Relaxed surfaces of Tb15P14 (I4/m)

Miller indices refer to the conventional cell with roughly a = 9.0 Å, c = 17.1 Å. A slab's termination, or an adsorbate's site, needn't be the most stable one. Unless it was free, the lattice is the bulk crystal's, which may come from another functional.

A (001) slab (28 P and 30 Tb atoms), relaxed in r2SCAN with the first 19 atoms held:
58
Lattice="8.9911 0 0 0 8.9911 0 0 0 29.6072" pbc="T T F"
Tb 0 0 13.29
P 6.308 0.894 13.391
Tb 3.585 1.791 13.374
P 0.894 2.683 13.391
Tb 7.2 3.585 13.374
P 4.496 4.496 13.369
Tb 1.791 5.406 13.374
P 8.097 6.308 13.391
Tb 5.406 7.2 13.374
P 2.683 8.097 13.391
Tb 6.23 0.925 16.216
P 3.59 1.789 16.216
Tb 0.925 2.761 16.216
P 7.202 3.59 16.216
Tb 4.496 4.496 16.216
P 1.789 5.401 16.216
Tb 8.066 6.23 16.216
P 5.401 7.202 16.216
Tb 2.761 8.066 16.216
P 6.283 0.937 7.614
P 0.937 2.708 7.614
P 8.054 6.283 7.614
P 2.708 8.054 7.614
Tb 0 0 7.799
Tb 3.554 1.678 7.813
Tb 7.313 3.554 7.813
Tb 1.678 5.437 7.813
Tb 5.437 7.313 7.813
P 0 0 10.524
P 3.6 1.801 10.517
P 7.19 3.6 10.517
P 1.801 5.391 10.517
P 5.391 7.19 10.517
Tb 6.289 0.914 10.551
Tb 0.914 2.702 10.551
Tb 4.496 4.496 10.614
Tb 8.077 6.289 10.551
Tb 2.702 8.077 10.551
P 6.309 0.895 19.036
P 0.895 2.682 19.036
P 8.096 6.309 19.036
P 2.682 8.096 19.036
Tb 3.589 1.801 19.066
Tb 7.19 3.589 19.066
P 4.496 4.496 19.052
Tb 1.801 5.402 19.066
Tb 5.402 7.19 19.066
Tb 0 0 19.154
Tb 6.283 0.902 21.81
Tb 0.902 2.708 21.81
Tb 4.496 4.496 21.799
Tb 8.089 6.283 21.81
Tb 2.708 8.089 21.81
P 0 0 21.925
P 3.598 1.795 21.936
P 7.196 3.598 21.936
P 1.795 5.393 21.936
P 5.393 7.196 21.936

A (130) slab (56 P and 60 Tb atoms), relaxed in r2SCAN:
116
Lattice="16.5768 0 0 7.8065 14.6236 0 0 0 24.0467" pbc="T T F"
P 12.725 0.957 7.667
P 8.771 1.967 7.739
P 4.912 2.946 7.743
P 17.543 3.846 7.671
P 13.645 4.888 7.719
P 9.745 5.844 7.735
P 5.866 6.811 7.739
P 18.53 7.795 7.704
P 14.62 8.768 7.745
P 10.738 9.735 7.719
P 6.837 10.775 7.667
P 19.485 11.686 7.735
P 15.603 12.675 7.704
P 11.654 13.665 7.671
Tb 6.36 0.48 7.872
Tb 2.587 1.552 7.861
Tb 15.027 2.576 7.874
Tb 11.196 3.415 7.872
Tb 7.332 4.397 7.869
Tb 3.419 5.384 7.872
Tb 16.103 6.349 7.864
Tb 12.191 7.312 7.865
Tb 8.285 8.269 7.872
Tb 20.96 9.246 7.866
Tb 17.055 10.228 7.864
Tb 13.185 11.216 7.864
Tb 9.349 12.043 7.874
Tb 21.798 13.073 7.872
Tb 18.027 14.136 7.866
Tb 14.631 8.775 10.545
P 6.344 0.51 10.611
Tb 12.685 0.98 10.582
P 2.445 1.466 10.593
Tb 8.81 1.894 10.594
P 15.119 2.429 10.602
Tb 4.846 2.906 10.608
P 11.193 3.416 10.608
Tb 17.548 3.895 10.58
Tb 13.656 4.886 10.616
P 3.437 5.356 10.611
Tb 9.804 5.88 10.586
P 16.088 6.344 10.62
Tb 5.82 6.88 10.594
P 12.194 7.313 10.631
Tb 18.52 7.8 10.599
P 8.285 8.266 10.608
P 20.973 9.258 10.618
Tb 10.741 9.746 10.616
P 17.056 10.229 10.624
Tb 6.838 10.729 10.582
P 13.173 11.205 10.62
Tb 19.489 11.688 10.608
P 9.263 12.193 10.602
Tb 15.602 12.664 10.599
P 21.951 13.165 10.605
Tb 11.7 13.646 10.58
P 18.044 14.142 10.618
Tb 0.009 0.005 10.681
Tb 6.343 0.497 13.448
P 12.682 0.968 13.444
Tb 2.456 1.473 13.438
P 8.772 1.956 13.426
P 4.889 2.932 13.423
Tb 11.204 3.415 13.431
P 17.549 3.903 13.429
P 13.66 4.896 13.439
Tb 3.425 5.361 13.448
P 9.751 5.848 13.416
P 5.857 6.817 13.426
P 18.508 7.805 13.436
Tb 8.289 8.275 13.431
P 10.752 9.745 13.439
Tb 17.099 10.255 13.438
P 6.826 10.732 13.444
P 15.601 12.651 13.436
Tb 21.936 13.156 13.365
P 11.708 13.643 13.429
P 24.377 14.62 13.442
Tb 15.107 2.433 13.465
Tb 7.314 4.387 13.501
Tb 16.125 6.282 13.453
Tb 12.141 7.282 13.461
Tb 20.974 9.266 13.467
Tb 13.135 11.267 13.453
P 19.5 11.695 13.454
Tb 9.26 12.181 13.465
Tb 18.051 14.139 13.467
Tb 0.147 0.088 16.175
Tb 12.596 1.118 16.172
Tb 8.76 1.945 16.183
Tb 4.89 2.933 16.183
Tb 17.562 3.915 16.181
Tb 13.66 4.892 16.175
Tb 9.754 5.85 16.182
Tb 5.842 6.812 16.183
Tb 18.526 7.777 16.174
Tb 14.613 8.764 16.178
Tb 10.749 9.746 16.175
Tb 6.918 10.585 16.172
Tb 19.358 11.61 16.185
Tb 15.585 12.681 16.174
Tb 11.725 13.649 16.181
P 6.342 0.486 16.342
P 2.46 1.476 16.312
P 11.207 3.426 16.328
P 7.325 4.393 16.301
P 3.415 5.366 16.342
P 16.079 6.35 16.308
P 12.2 7.317 16.311
P 8.3 8.273 16.328
P 17.033 10.215 16.304
P 13.174 11.194 16.308
P 15.108 2.386 16.379
P 20.979 9.316 16.376
P 9.22 12.204 16.379
P 18.098 14.12 16.376
